Relaxed point defects in Mg2B2O5 (P-1)

Each is one defect in a periodic cell, named by the atoms that it adds and removes. Nearby atoms may have rearranged, and its site needn't be the most stable one. Unless it was free, the lattice is the bulk crystal's, which may come from another functional.

O in place of one B atom (B23Mg24O61, charge -5), loosely relaxed in r2SCAN:
108
Lattice="-3.3863 3.8636 8.9073 -9.1029 -6.1655 -0.001 6.1764 -2.2853 8.9161" pbc="T T T"
Mg -5.358 -4.091 0.931
B -2.093 -1.103 1.508
O -8.446 -5.938 1.566
O -6.867 -3.874 2.349
O -3.797 -3.869 2.348
O -4.125 -1.528 2.595
O -1.321 -1.448 2.675
Mg -6.864 -5.68 3.142
Mg -0.925 0.561 3.109
B -6.806 -2.784 3.184
B -3.891 -2.767 3.175
B -0.899 -2.692 3.196
O -8.487 -5.609 4.387
O -5.322 -5.581 4.402
O -2.505 0.536 4.387
O -6.915 -2.905 4.539
O -3.774 -2.859 4.523
O -0.676 -2.753 4.522
B -5.131 -5.673 5.73
Mg -8.517 -2.76 5.684
B -2.309 0.484 5.706
B 0.845 0.502 5.707
Mg -5.356 -2.789 5.771
Mg -2.251 -2.768 5.779
Mg 0.838 -2.778 5.779
O -4.718 -6.934 6.219
O -4.932 -0.751 6.212
O -1.857 -0.753 6.246
O 1.306 -0.737 6.219
O -2.148 -4.605 6.477
O -8.421 -4.627 6.577
O -5.311 -4.645 6.612
O -2.478 1.516 6.587
O -10.046 -2.513 7.225
O -6.891 -2.469 7.312
O -3.825 -2.433 7.285
O -0.662 -2.41 7.285
O 2.388 -2.441 7.308
B -4.036 -7.362 7.415
B -7.299 -1.182 7.426
B -4.216 -1.141 7.388
B -1.091 -1.134 7.401
B 2.006 -1.143 7.399
Mg -4.063 1.804 7.976
Mg -0.875 1.821 7.957
Mg -0.711 -4.352 8.096
Mg -6.832 -4.341 8.061
Mg -3.723 -4.301 8.164
O -4.049 -0.252 8.402
O 2.179 -0.264 8.406
O -0.878 -0.216 8.374
O -3.906 -6.537 8.451
O -7.103 -0.329 8.463
O -2.193 -4.518 9.184
O -8.464 -4.252 9.329
O 0.862 -4.35 9.422
O -5.331 -4.3 9.401
O -5.593 1.863 9.386
O -2.482 1.931 9.352
Mg -2.462 -0.096 9.827
Mg -5.403 -6.325 9.884
Mg -2.345 -6.222 9.916
Mg -5.603 -0.328 9.888
Mg 0.619 -0.242 9.856
B -8.37 -3.443 10.433
B -2.339 2.808 10.397
O -8.755 -2.132 10.486
O 0.72 -2.118 10.467
O 3.768 -2.084 10.453
B -5.096 -3.567 10.639
B 0.761 -3.521 10.585
O -5.585 -2.209 10.609
O -2.364 -1.747 10.568
O 2.084 0.002 11.161
O -4.16 0.154 11.227
O -0.805 0.235 11.196
O -3.908 -6.103 11.253
O -3.759 -3.717 11.29
O -7.881 -3.893 11.646
O -0.344 -3.851 11.556
O -1.683 2.396 11.59
O -5.654 -4.398 11.834
Mg -0.95 -1.898 11.808
Mg -3.792 -1.826 11.852
B -4.154 -4.894 12.033
Mg -7.068 -1.938 12.03
Mg 2.129 -1.801 11.975
B -6.934 -5.039 12.052
B -1.093 1.179 12.094
O -5.519 -1.806 13.249
O -2.434 -1.738 13.339
O 0.556 -1.738 13.289
O -3.852 -5.035 13.407
O 2.048 0.868 13.446
O -1.008 1.1 13.436
Mg -5.454 -5.051 14.564
B -5.371 -1.814 14.576
B 0.75 -1.8 14.599
Mg 0.552 1.06 14.627
B -2.268 -1.798 14.651
O -5.029 -3.07 15.179
O -1.829 -3.053 15.183
O -2.468 -0.769 15.538
O 0.544 -0.793 15.514
O 2.076 1.372 16.19
B -4.241 -3.494 16.292
Mg -0.999 -0.469 16.997
O -3.932 -2.681 17.299

O in place of one B atom (B23Mg24O61, charge -2, atomic moments summing to 0.9 μB), loosely relaxed in r2SCAN:
108
Lattice="-3.3863 3.8636 8.9073 -9.1029 -6.1655 -0.001 6.1764 -2.2853 8.9161" pbc="T T T"
Mg -5.357 -4.089 0.934
B -2.073 -1.095 1.518
O -8.433 -6.01 1.618
O -3.806 -3.835 2.316
O -6.872 -3.899 2.351
O -4.235 -1.516 2.619
O -1.349 -1.486 2.701
Mg -6.895 -5.717 3.165
B -6.841 -2.804 3.182
B -3.921 -2.754 3.166
B -0.891 -2.72 3.204
Mg -0.913 0.514 3.154
O -8.488 -5.643 4.418
O -5.354 -5.633 4.391
O -2.507 0.564 4.398
O -6.925 -2.904 4.534
O -3.765 -2.865 4.502
O -0.666 -2.822 4.526
B -5.154 -5.701 5.715
Mg -5.352 -2.791 5.739
B -2.291 0.485 5.715
B 0.834 0.472 5.74
Mg -8.47 -2.799 5.765
Mg -2.259 -2.773 5.764
Mg 0.852 -2.777 5.789
O -4.719 -6.946 6.24
O -4.974 -0.744 6.212
O -1.806 -0.748 6.229
O 1.304 -0.762 6.255
O -8.441 -4.663 6.622
O -5.323 -4.663 6.591
O -2.196 -4.627 6.592
O -2.472 1.505 6.612
O -3.827 -2.445 7.185
O -10.047 -2.493 7.302
O -6.926 -2.474 7.323
O 2.403 -2.456 7.325
O -0.698 -2.44 7.3
B -4.012 -7.364 7.416
B -7.321 -1.179 7.424
B -4.234 -1.165 7.359
B -1.113 -1.158 7.409
B 2.017 -1.161 7.427
Mg -6.843 -4.352 8.042
Mg -3.752 -4.352 8.007
Mg -4.056 1.793 7.987
Mg -0.904 1.79 7.991
Mg -0.683 -4.323 8.077
O -3.85 -6.522 8.448
O -7.144 -0.306 8.447
O -4.053 -0.304 8.404
O -0.956 -0.29 8.445
O 2.193 -0.277 8.441
O -0.677 -6.5 8.46
O -2.24 -4.535 9.236
O -8.486 -4.33 9.385
O -5.304 -4.271 9.374
O 0.817 -4.323 9.424
O -5.591 1.878 9.398
O -2.505 1.87 9.371
O -3.435 -2.84 9.761
Mg 0.606 -0.264 9.842
Mg -2.554 -0.175 9.832
Mg -2.289 -6.368 9.894
Mg -5.365 -6.315 9.851
Mg -5.637 -0.247 9.853
B -4.857 -3.309 10.33
B -8.312 -3.449 10.41
B -2.331 2.732 10.412
O -8.709 -2.158 10.489
O 0.657 -2.091 10.521
O 3.785 -2.068 10.497
B 0.719 -3.514 10.604
O -5.589 -2.103 10.574
O -2.702 -2.003 10.652
O -1.025 0.02 11.224
O -4.115 0.121 11.23
O 2.165 0.078 11.213
O -3.836 -6.089 11.25
O -0.464 -3.854 11.519
O -7.656 -3.851 11.601
O -1.624 2.305 11.576
O -4.488 -3.829 11.677
Mg -7.128 -1.858 12.014
Mg -0.928 -1.95 11.962
Mg 2.158 -1.83 11.987
B -7.128 -5.065 12.095
B -4.008 -5.043 12.131
Mg -4.104 -1.783 12.139
B -1.177 1.056 12.102
O -5.676 -1.765 13.346
O -2.49 -1.781 13.315
O 0.585 -1.679 13.297
O -0.964 1.018 13.424
O 2.17 1.024 13.423
O -3.818 -5.186 13.466
B -2.303 -1.819 14.646
B 0.76 -1.779 14.617
Mg -5.409 -5.074 14.671
B -5.441 -1.82 14.663
Mg 0.575 1.073 14.656
O -4.993 -3.065 15.183
O -1.863 -3.062 15.177
O -2.494 -0.781 15.515
O 0.575 -0.769 15.527
O 2.118 1.378 16.187
B -4.263 -3.482 16.34
Mg -1.009 -0.463 17.003

O in place of one B atom (B23Mg24O61, charge -4, atomic moments summing to 0.8 μB), loosely relaxed in r2SCAN:
108
Lattice="-3.3863 3.8636 8.9073 -9.1029 -6.1655 -0.001 6.1764 -2.2853 8.9161" pbc="T T T"
Mg -5.317 -4.152 0.937
B -2.051 -1.092 1.499
O -8.431 -5.996 1.593
O -6.84 -3.916 2.336
O -3.734 -3.829 2.324
O -4.206 -1.53 2.632
O -1.331 -1.495 2.669
Mg -6.846 -5.786 3.141
Mg -0.859 0.508 3.108
B -6.798 -2.809 3.159
B -3.88 -2.752 3.191
B -0.831 -2.721 3.182
O -5.293 -5.691 4.401
O -8.448 -5.611 4.399
O -2.461 0.57 4.362
O -6.872 -2.883 4.511
O -3.749 -2.889 4.534
O -0.662 -2.801 4.507
Mg -8.426 -2.804 5.74
Mg 0.906 -2.798 5.701
B -2.244 0.497 5.682
B 0.869 0.484 5.722
B -5.17 -5.694 5.752
Mg -5.328 -2.818 5.799
Mg -2.215 -2.809 5.792
O 1.324 -0.759 6.228
O -4.897 -0.734 6.18
O -1.791 -0.746 6.207
O -4.722 -6.923 6.306
O -5.483 -4.653 6.531
O -1.964 -4.631 6.493
O -8.423 -4.653 6.599
O -2.413 1.529 6.561
O -9.976 -2.49 7.264
O -6.866 -2.46 7.307
O 2.41 -2.468 7.308
O -3.77 -2.363 7.337
O -0.66 -2.427 7.286
B -3.966 -7.371 7.434
B -7.272 -1.174 7.403
B 2.031 -1.172 7.407
B -4.186 -1.068 7.352
B -1.059 -1.138 7.379
Mg -6.799 -4.375 8.023
Mg -0.626 -4.359 7.998
Mg -3.986 1.834 7.952
Mg -0.831 1.815 8.007
O -0.637 -6.515 8.426
O -7.103 -0.304 8.435
O -0.885 -0.252 8.388
O 2.207 -0.301 8.423
O -4.009 -0.192 8.375
O -3.784 -6.645 8.528
O -2.203 -4.444 9.221
Mg -3.621 -3.121 9.189
O -8.382 -4.279 9.343
O -2.451 1.901 9.332
O 0.859 -4.362 9.404
O -5.327 -4.295 9.406
O -5.566 1.897 9.361
Mg -2.269 -6.378 9.83
Mg -5.333 -6.316 9.803
Mg -5.567 -0.191 9.831
Mg -2.453 -0.179 9.859
Mg 0.64 -0.229 9.86
O -5.305 -2.073 10.314
O -2.526 -2.064 10.41
B -2.337 2.726 10.426
B -8.261 -3.554 10.548
O 0.726 -2.116 10.461
O 3.797 -2.072 10.489
B -5.491 -3.477 10.559
B 0.758 -3.526 10.574
O -8.662 -2.205 10.627
O -3.79 -6.087 11.227
O -6.776 -3.635 11.243
O -0.973 0 11.153
O -4.052 0.127 11.198
O 2.198 0.09 11.191
O -0.435 -3.871 11.465
O -4.427 -3.825 11.6
O -1.783 2.275 11.617
Mg -0.974 -1.919 11.787
O 0.465 1.766 11.752
Mg -3.92 -1.844 11.904
Mg 2.179 -1.791 11.94
B -7.221 -4.954 12.012
B -0.864 1.128 12.032
B -3.981 -5.039 12.094
Mg -7.123 -1.784 12.098
O -5.524 -1.769 13.233
O 0.604 -1.709 13.247
O -2.458 -1.839 13.265
O -3.769 -5.156 13.426
O -6.917 -5.012 13.362
O -0.957 0.941 13.423
Mg -5.403 -5.047 14.597
B -5.29 -1.809 14.563
B -2.249 -1.836 14.586
B 0.801 -1.772 14.561
Mg 0.603 1.108 14.593
O -4.905 -3.076 15.112
O -1.798 -3.069 15.148
O -2.424 -0.799 15.465
O 0.629 -0.767 15.479
O 2.182 1.376 16.117
B -4.209 -3.486 16.286
Mg -0.976 -0.463 16.955

Mg in place of one O atom (B24Mg25O59, charge +2), loosely relaxed in r2SCAN:
108
Lattice="-3.3863 3.8636 8.9073 -9.1029 -6.1655 -0.001 6.1764 -2.2853 8.9161" pbc="T T T"
Mg -5.339 -4.082 0.885
B -2.056 -1.11 1.503
O -8.38 -5.971 1.728
O -6.9 -3.684 2.218
O -3.824 -3.818 2.3
O -4.447 -1.539 2.686
O -1.307 -1.513 2.652
Mg -6.856 -5.426 3.011
B -4.001 -2.787 3.186
B -0.891 -2.763 3.173
B -7.104 -2.72 3.173
Mg -0.871 0.465 3.22
O -5.487 -5.731 4.429
O -2.448 0.581 4.421
O -6.894 -2.926 4.483
O -3.812 -2.888 4.51
O -0.698 -2.821 4.503
O 0.824 0.264 4.624
Mg 2.301 -1.062 4.824
B -5.095 -5.651 5.751
Mg 0.675 -3.073 5.794
Mg -8.47 -2.77 5.759
Mg -2.305 -2.763 5.765
Mg -5.37 -2.745 5.759
B -2.285 0.491 5.752
B 0.97 0.461 5.998
O -4.635 -6.904 6.203
O -4.929 -0.757 6.246
O -1.848 -0.76 6.252
O -8.508 -4.587 6.643
O -5.267 -4.612 6.579
O -2.205 -4.632 6.631
O -2.485 1.519 6.639
O 2.123 -2.015 6.729
B 1.819 -0.744 7.156
O -10.042 -2.451 7.309
O -6.897 -2.488 7.286
O -0.696 -2.459 7.284
O -3.806 -2.445 7.319
B -3.994 -7.335 7.413
B -7.304 -1.206 7.4
B -4.216 -1.161 7.42
B -1.125 -1.172 7.405
Mg -3.778 -4.33 8.011
Mg -4.022 1.785 8.037
Mg -0.935 1.828 8.027
Mg -0.709 -4.353 8.064
Mg -6.908 -4.308 8.059
O -3.826 -6.462 8.436
O -7.155 -0.356 8.448
O -4.061 -0.285 8.45
O -0.951 -0.3 8.435
O 2.124 -0.226 8.375
O -0.726 -6.449 8.461
O -8.512 -4.27 9.409
O -5.36 -4.3 9.391
O -2.275 -4.269 9.418
O 0.885 -4.259 9.377
O -5.626 1.873 9.386
O -2.498 1.908 9.44
Mg -5.412 -6.393 9.818
Mg -2.313 -6.357 9.818
Mg -5.629 -0.26 9.849
Mg -2.543 -0.253 9.816
Mg 0.597 -0.253 9.796
B -8.342 -3.411 10.441
B -5.196 -3.438 10.432
B 1.036 -3.405 10.43
B -2.133 -3.394 10.45
O -5.616 -2.153 10.544
O -2.549 -2.114 10.547
O 0.611 -2.126 10.541
O 3.706 -2.114 10.513
B -2.304 2.756 10.473
O -8.741 -2.111 10.553
O -0.983 0.005 11.148
O -3.829 -6.129 11.225
O -4.099 0.058 11.22
O 2.134 0.071 11.187
O -4.492 -3.851 11.603
O -7.644 -3.831 11.616
O -1.437 -3.777 11.646
O -1.566 2.301 11.641
Mg -7.135 -1.825 12.042
B -1.11 1.005 12.014
B -7.122 -5.072 12.077
B -4.014 -5.089 12.098
Mg -4.06 -1.813 12.088
Mg -0.933 -1.818 12.08
Mg 2.19 -1.794 12.076
O -5.661 -1.731 13.334
O 0.597 -1.685 13.341
O -3.782 -5.178 13.417
O -2.524 -1.642 13.373
O -0.847 0.933 13.352
O 2.234 1.007 13.397
Mg -5.348 -5.079 14.657
B -5.442 -1.807 14.657
B -2.3 -1.844 14.68
B 0.769 -1.817 14.663
Mg 0.742 0.932 14.656
O -1.805 -3.079 15.124
O -4.996 -3.056 15.165
O -2.48 -0.866 15.635
O 0.546 -0.802 15.575
O 2.052 1.383 16.23
B -4.281 -3.451 16.334
Mg -0.955 -0.625 16.968

Mg in place of one O atom (B24Mg25O59, charge +4), loosely relaxed in r2SCAN:
108
Lattice="-3.3863 3.8636 8.9073 -9.1029 -6.1655 -0.001 6.1764 -2.2853 8.9161" pbc="T T T"
Mg -5.298 -4.055 0.859
B -2.053 -1.091 1.435
O -8.386 -5.985 1.507
O -6.866 -3.759 2.266
O -3.817 -3.826 2.306
O -1.288 -1.465 2.579
O -4.434 -1.536 2.712
Mg -6.787 -5.61 2.766
B -0.889 -2.703 3.125
Mg -0.973 0.5 3.095
B -7.29 -2.909 3.203
B -4.027 -2.804 3.192
O -8.373 -5.515 4.19
O -2.464 0.545 4.4
O -5.785 -5.888 4.53
O -3.906 -2.939 4.527
O -0.698 -2.677 4.464
O -7.352 -3.323 4.574
Mg 1.677 -0.911 4.764
B -8.042 -4.532 5.064
Mg 0.596 -3.363 5.655
Mg -2.326 -2.717 5.732
B -2.253 0.482 5.727
B -5.269 -5.777 5.799
Mg -5.328 -2.784 5.875
Mg -8.691 -2.52 5.956
O -4.897 -0.767 6.247
O -1.796 -0.76 6.248
O -4.817 -7.001 6.318
O -8.319 -4.538 6.385
O -5.302 -4.676 6.586
O -2.155 -4.573 6.639
O -2.438 1.521 6.604
O 2.329 -2.532 7.246
O -0.509 -2.413 7.226
O -6.834 -2.468 7.293
O -3.782 -2.462 7.314
O -10.062 -2.426 7.383
B -7.194 -1.178 7.406
B -4.179 -1.167 7.423
B -1.024 -1.155 7.375
B -4 -7.356 7.455
B 2.22 -1.476 7.917
Mg -6.874 -4.322 7.967
Mg -3.755 -4.343 8.016
Mg -4.002 1.757 8
Mg -0.929 1.776 7.981
Mg -0.689 -4.303 8.11
O -3.828 -6.445 8.448
O -7.104 -0.335 8.449
O -0.889 -0.309 8.441
O -0.738 -6.417 8.502
O -4.023 -0.309 8.459
O 2.149 -0.346 8.478
O -8.449 -4.311 9.326
O -5.366 -4.285 9.394
O 0.882 -4.268 9.421
O -2.471 1.815 9.408
O -5.61 1.867 9.353
O -2.254 -4.254 9.486
Mg -2.314 -6.349 9.801
Mg -2.517 -0.273 9.826
Mg -5.596 -0.231 9.846
Mg -5.343 -6.297 9.926
Mg 0.545 -0.224 9.904
B -8.273 -3.438 10.357
B -5.19 -3.416 10.433
O 3.701 -2.087 10.432
B -2.358 2.739 10.372
B 1.027 -3.417 10.469
O -8.667 -2.134 10.452
O -5.581 -2.123 10.538
B -2.125 -3.429 10.553
O 0.576 -2.136 10.573
O -2.457 -2.124 10.675
O -4.081 0.075 11.238
O 2.142 0.065 11.213
O -3.809 -6.081 11.264
O -0.962 0.073 11.301
O -7.624 -3.828 11.564
O -4.508 -3.826 11.623
O -1.683 2.352 11.646
O -1.522 -3.91 11.807
Mg -7.079 -1.838 12.001
B -7.148 -5.065 12.086
B -4.044 -5.051 12.149
Mg -4.073 -1.796 12.111
Mg -0.948 -1.819 12.127
Mg 2.148 -1.801 12.105
B -1.208 1.093 12.118
O -5.678 -1.72 13.365
O 0.568 -1.708 13.35
O 2.134 1.035 13.413
O -3.865 -5.137 13.479
O -2.55 -1.53 13.454
O -1.105 1.114 13.512
Mg -5.466 -5.057 14.698
B -5.441 -1.777 14.689
B -2.274 -1.849 14.74
B 0.793 -1.82 14.667
Mg 0.645 0.996 14.682
O -1.658 -3.05 15.08
O -5.019 -3.032 15.211
O 0.589 -0.797 15.557
O -2.512 -0.961 15.743
O 2.123 1.389 16.249
B -4.325 -3.42 16.395
Mg -0.935 -0.612 16.966

Mg in place of one O atom (B24Mg25O59, charge -2), loosely relaxed in r2SCAN:
108
Lattice="-3.3863 3.8636 8.9073 -9.1029 -6.1655 -0.001 6.1764 -2.2853 8.9161" pbc="T T T"
Mg -5.285 -4.021 0.837
B -2.046 -1.104 1.512
O -8.482 -5.904 1.618
O -6.88 -3.676 2.216
O -3.772 -3.794 2.331
O -4.446 -1.54 2.701
O -1.334 -1.526 2.677
Mg -6.782 -5.486 2.815
B -3.967 -2.769 3.217
B -0.87 -2.775 3.177
B -7.11 -2.728 3.179
Mg -0.858 0.444 3.26
O -5.569 -5.749 4.407
O -2.505 0.604 4.404
O -6.895 -2.887 4.491
O -3.785 -2.85 4.544
O -0.707 -2.877 4.503
Mg 2.153 -1.056 4.543
O 0.596 0.085 4.645
B -2.274 0.5 5.733
B -5.433 -5.766 5.828
Mg 0.735 -3.009 5.812
Mg -8.484 -2.897 5.799
Mg -5.369 -2.78 5.793
Mg -2.243 -2.685 5.846
B 0.805 0.132 6.108
O -4.644 -6.906 6.242
O -1.821 -0.717 6.226
O -4.919 -0.753 6.268
O -5.363 -4.623 6.598
O -2.24 -4.627 6.632
O -2.48 1.549 6.611
O -8.47 -4.706 6.654
O 2.219 -2.297 7.048
B 1.874 -0.889 7.131
O -0.657 -2.462 7.237
B -0.71 -1.017 7.235
O -10.041 -2.451 7.311
O -6.902 -2.481 7.315
O -3.823 -2.45 7.336
B -4.016 -7.304 7.436
B -7.305 -1.196 7.401
B -4.181 -1.148 7.433
Mg -6.943 -4.402 7.998
Mg -3.846 -4.355 7.986
Mg -0.713 -4.301 8.02
Mg -3.972 1.808 8.038
Mg -0.892 1.778 8.01
O -0.728 -6.435 8.444
O -7.121 -0.296 8.406
O 2.136 -0.264 8.386
O -3.851 -6.419 8.459
O -4.013 -0.27 8.455
O -0.894 -0.281 8.451
O -5.382 -4.271 9.395
O -2.283 -4.264 9.396
O 0.896 -4.269 9.376
O -8.498 -4.209 9.379
O -5.613 1.892 9.378
O -2.475 1.934 9.438
Mg -2.353 -6.334 9.811
Mg -5.596 -0.221 9.822
Mg -2.417 -0.194 9.849
Mg 0.618 -0.24 9.802
Mg -5.496 -6.36 9.857
B -5.239 -3.421 10.448
B -2.148 -3.394 10.432
B 1.037 -3.42 10.44
B -8.267 -3.342 10.4
O -8.631 -2.003 10.444
O 0.578 -2.168 10.544
O -5.543 -2.096 10.519
O -2.539 -2.113 10.533
O 3.708 -2.116 10.525
B -2.241 2.832 10.459
O -4.071 0.07 11.199
O 2.101 0.051 11.182
O -3.841 -6.11 11.253
O -0.924 -0.063 11.257
O -7.478 -3.721 11.489
O -1.4 2.568 11.509
O -4.5 -3.831 11.607
O -1.471 -3.802 11.633
B -4.054 -5.071 12.116
Mg -0.984 -1.86 12.076
Mg -7.165 -1.835 12.088
Mg -4.077 -1.796 12.051
Mg 2.146 -1.721 12.076
B 1.463 1.024 12.126
B -0.296 0.703 12.22
O -5.652 -1.715 13.331
O -3.816 -5.154 13.439
O -2.573 -1.757 13.353
O 0.53 -1.765 13.358
O 2.083 1.037 13.437
O -0.943 0.913 13.48
Mg -5.464 -5.067 14.595
B -2.34 -1.891 14.664
B -5.467 -1.797 14.656
B 0.772 -1.811 14.677
Mg 0.636 1.067 14.76
O -1.841 -3.116 15.135
O -5.007 -3.049 15.16
O -2.518 -0.891 15.586
O 0.593 -0.778 15.564
B -4.286 -3.457 16.324
O 2.083 1.42 16.296
Mg -0.959 -0.38 16.881

Mg in place of one O atom (B24Mg25O59, charge -4), loosely relaxed in r2SCAN:
108
Lattice="-3.3863 3.8636 8.9073 -9.1029 -6.1655 -0.001 6.1764 -2.2853 8.9161" pbc="T T T"
Mg -5.255 -4.038 0.829
B -2.026 -1.109 1.502
O -8.46 -5.9 1.589
O -6.857 -3.677 2.229
O -3.772 -3.822 2.32
O -4.414 -1.55 2.685
O -1.319 -1.519 2.666
Mg -6.789 -5.502 2.866
B -3.975 -2.804 3.209
B -0.854 -2.76 3.187
B -7.102 -2.729 3.192
Mg -0.874 0.477 3.212
O -2.435 0.62 4.408
O -5.607 -5.832 4.457
O -6.916 -2.891 4.501
O -3.839 -2.912 4.534
O -0.704 -2.83 4.52
Mg 2.045 -0.99 4.622
O 0.501 0.142 4.582
Mg -8.488 -2.919 5.826
B -2.469 0.47 5.764
Mg 0.794 -2.916 5.866
Mg -5.396 -2.841 5.875
Mg -2.3 -2.67 5.867
B -5.588 -5.979 6.003
B 0.337 0.097 6.079
O -4.397 -6.882 6.232
O -5.249 -0.826 6.345
O -2.875 -0.759 6.266
O -8.52 -4.722 6.644
O -5.409 -4.701 6.643
O -2.202 -4.616 6.631
O -2.469 1.564 6.616
B 2.141 -0.848 7.021
O 2.408 -2.356 7.108
O -0.673 -2.35 7.145
B -3.949 -1.101 7.239
B -0.485 -0.909 7.181
O -7.017 -2.516 7.337
O -3.897 -2.516 7.329
O -10.041 -2.44 7.33
B -3.896 -7.314 7.442
B -7.276 -1.191 7.378
Mg -3.881 -4.375 7.95
Mg -6.961 -4.436 7.961
Mg -0.699 -4.248 7.995
Mg -3.952 1.773 8.026
Mg -0.888 1.768 7.991
O -0.699 -6.41 8.443
O -7.115 -0.292 8.397
O -3.967 -0.271 8.417
O -0.82 -0.286 8.436
O 2.181 -0.255 8.377
O -3.804 -6.435 8.496
O -5.368 -4.293 9.417
O -2.249 -4.251 9.387
O 0.91 -4.263 9.363
O -8.483 -4.215 9.394
O -5.595 1.884 9.375
O -2.443 1.925 9.439
Mg -5.532 -0.269 9.742
Mg -5.476 -6.355 9.831
Mg -2.312 -6.322 9.814
Mg -2.394 -0.199 9.796
Mg 0.67 -0.24 9.785
B -5.208 -3.42 10.438
B -2.116 -3.387 10.424
B 1.066 -3.422 10.431
B -8.244 -3.343 10.407
O 0.605 -2.17 10.539
O -5.5 -2.1 10.494
O -2.499 -2.103 10.527
O 3.732 -2.114 10.52
O -8.649 -2.017 10.461
B -2.232 2.829 10.46
O -4.05 0.083 11.211
O 2.116 0.05 11.193
O -3.812 -6.083 11.256
O -0.9 -0.043 11.255
O -7.448 -3.707 11.493
O -1.447 2.563 11.543
O -4.466 -3.81 11.608
O -1.441 -3.795 11.628
Mg -4.081 -1.779 12.037
B -4.034 -5.049 12.125
Mg -0.968 -1.845 12.068
Mg 2.175 -1.717 12.099
B 1.476 1.033 12.14
Mg -7.256 -1.832 12.231
B -0.285 0.737 12.226
O 0.55 -1.774 13.338
O -5.632 -1.705 13.33
O -2.564 -1.747 13.336
O -3.806 -5.127 13.446
O 2.108 1.026 13.437
O -0.93 0.964 13.48
Mg -5.449 -5.069 14.625
B -2.343 -1.87 14.654
B 0.697 -1.876 14.684
B -5.446 -1.79 14.657
Mg 0.663 1.11 14.786
O -1.863 -3.093 15.134
O -4.944 -3.027 15.149
O 0.625 -0.78 15.528
O -2.52 -0.854 15.565
B -4.253 -3.439 16.326
O 2.197 1.401 16.332
Mg -0.909 -0.371 16.855

Mg in place of one O atom (B24Mg25O59, charge +3, atomic moments summing to 0.5 μB), loosely relaxed in r2SCAN:
108
Lattice="-3.3863 3.8636 8.9073 -9.1029 -6.1655 -0.001 6.1764 -2.2853 8.9161" pbc="T T T"
Mg -5.296 -4.056 0.863
O -8.405 -5.988 1.509
B -2.039 -1.122 1.5
O -6.876 -3.77 2.262
O -3.828 -3.837 2.328
O -4.445 -1.548 2.717
O -1.275 -1.507 2.65
Mg -6.786 -5.624 2.757
Mg -0.951 0.486 3.111
B -7.285 -2.907 3.196
B -4.027 -2.809 3.209
B -0.867 -2.751 3.189
O -8.308 -5.512 4.194
O -5.625 -5.814 4.448
O -2.452 0.551 4.412
O -3.892 -2.923 4.544
O -0.674 -2.773 4.525
O -7.344 -3.296 4.571
Mg 1.845 -0.828 4.891
B -8.05 -4.505 5.062
B -2.256 0.476 5.738
B -5.18 -5.734 5.752
Mg 0.691 -3.134 5.836
Mg -2.307 -2.755 5.763
Mg -5.331 -2.767 5.887
Mg -8.707 -2.489 5.943
O -4.698 -6.958 6.245
O -4.892 -0.768 6.262
O -1.808 -0.769 6.254
O -8.367 -4.472 6.369
O -5.301 -4.662 6.57
O -2.45 1.513 6.617
O -2.204 -4.613 6.655
O 2.348 -2.521 7.243
O -6.836 -2.457 7.316
O -3.791 -2.467 7.335
O -0.626 -2.447 7.298
B -3.987 -7.35 7.432
O -10.074 -2.434 7.385
B -7.201 -1.164 7.427
B -4.182 -1.171 7.443
B -1.071 -1.162 7.404
B 2.068 -1.245 7.444
Mg -6.893 -4.367 7.949
Mg -3.777 -4.352 8.031
Mg -4.014 1.758 8.021
Mg -0.929 1.775 7.978
Mg -0.71 -4.335 8.105
O -3.837 -6.457 8.442
O -0.915 -0.3 8.449
O 2.15 -0.328 8.397
O -0.745 -6.425 8.501
O -7.105 -0.31 8.463
O -4.024 -0.313 8.477
O -8.46 -4.317 9.314
O -5.38 -4.3 9.389
O 0.864 -4.278 9.427
O -2.481 1.818 9.412
O -5.6 1.852 9.401
O -2.269 -4.273 9.487
Mg -2.337 -6.359 9.805
Mg 0.585 -0.264 9.838
Mg -5.399 -6.373 9.857
Mg -2.515 -0.263 9.852
Mg -5.601 -0.238 9.869
B -8.278 -3.448 10.343
B -5.207 -3.43 10.427
O -8.67 -2.142 10.433
B -2.357 2.736 10.381
B -2.126 -3.434 10.542
B 1.014 -3.424 10.473
O -5.6 -2.138 10.541
O 3.725 -2.119 10.512
O 0.563 -2.148 10.589
O -2.455 -2.13 10.653
O 2.133 0.043 11.198
O -3.832 -6.097 11.251
O -4.076 0.051 11.26
O -0.956 0.082 11.293
O -7.632 -3.849 11.549
O -4.514 -3.836 11.614
O -1.66 2.368 11.63
O -1.513 -3.912 11.788
Mg -7.125 -1.856 12.034
B -7.164 -5.09 12.071
B -4.061 -5.067 12.131
Mg -4.072 -1.811 12.123
Mg -0.942 -1.808 12.12
Mg 2.163 -1.812 12.106
B -1.189 1.111 12.111
O -5.685 -1.733 13.365
O 0.578 -1.72 13.361
O -2.531 -1.615 13.415
O 2.116 1.008 13.401
O -3.875 -5.151 13.465
O -1.057 1.15 13.491
Mg -5.482 -5.076 14.685
B -5.455 -1.795 14.688
B -2.28 -1.826 14.717
B 0.797 -1.822 14.68
Mg 0.628 0.996 14.704
O -1.674 -3.032 15.114
O -5.011 -3.048 15.202
O 0.595 -0.803 15.571
O -2.527 -0.916 15.698
O 2.112 1.384 16.24
B -4.331 -3.43 16.392
Mg -0.937 -0.54 16.979
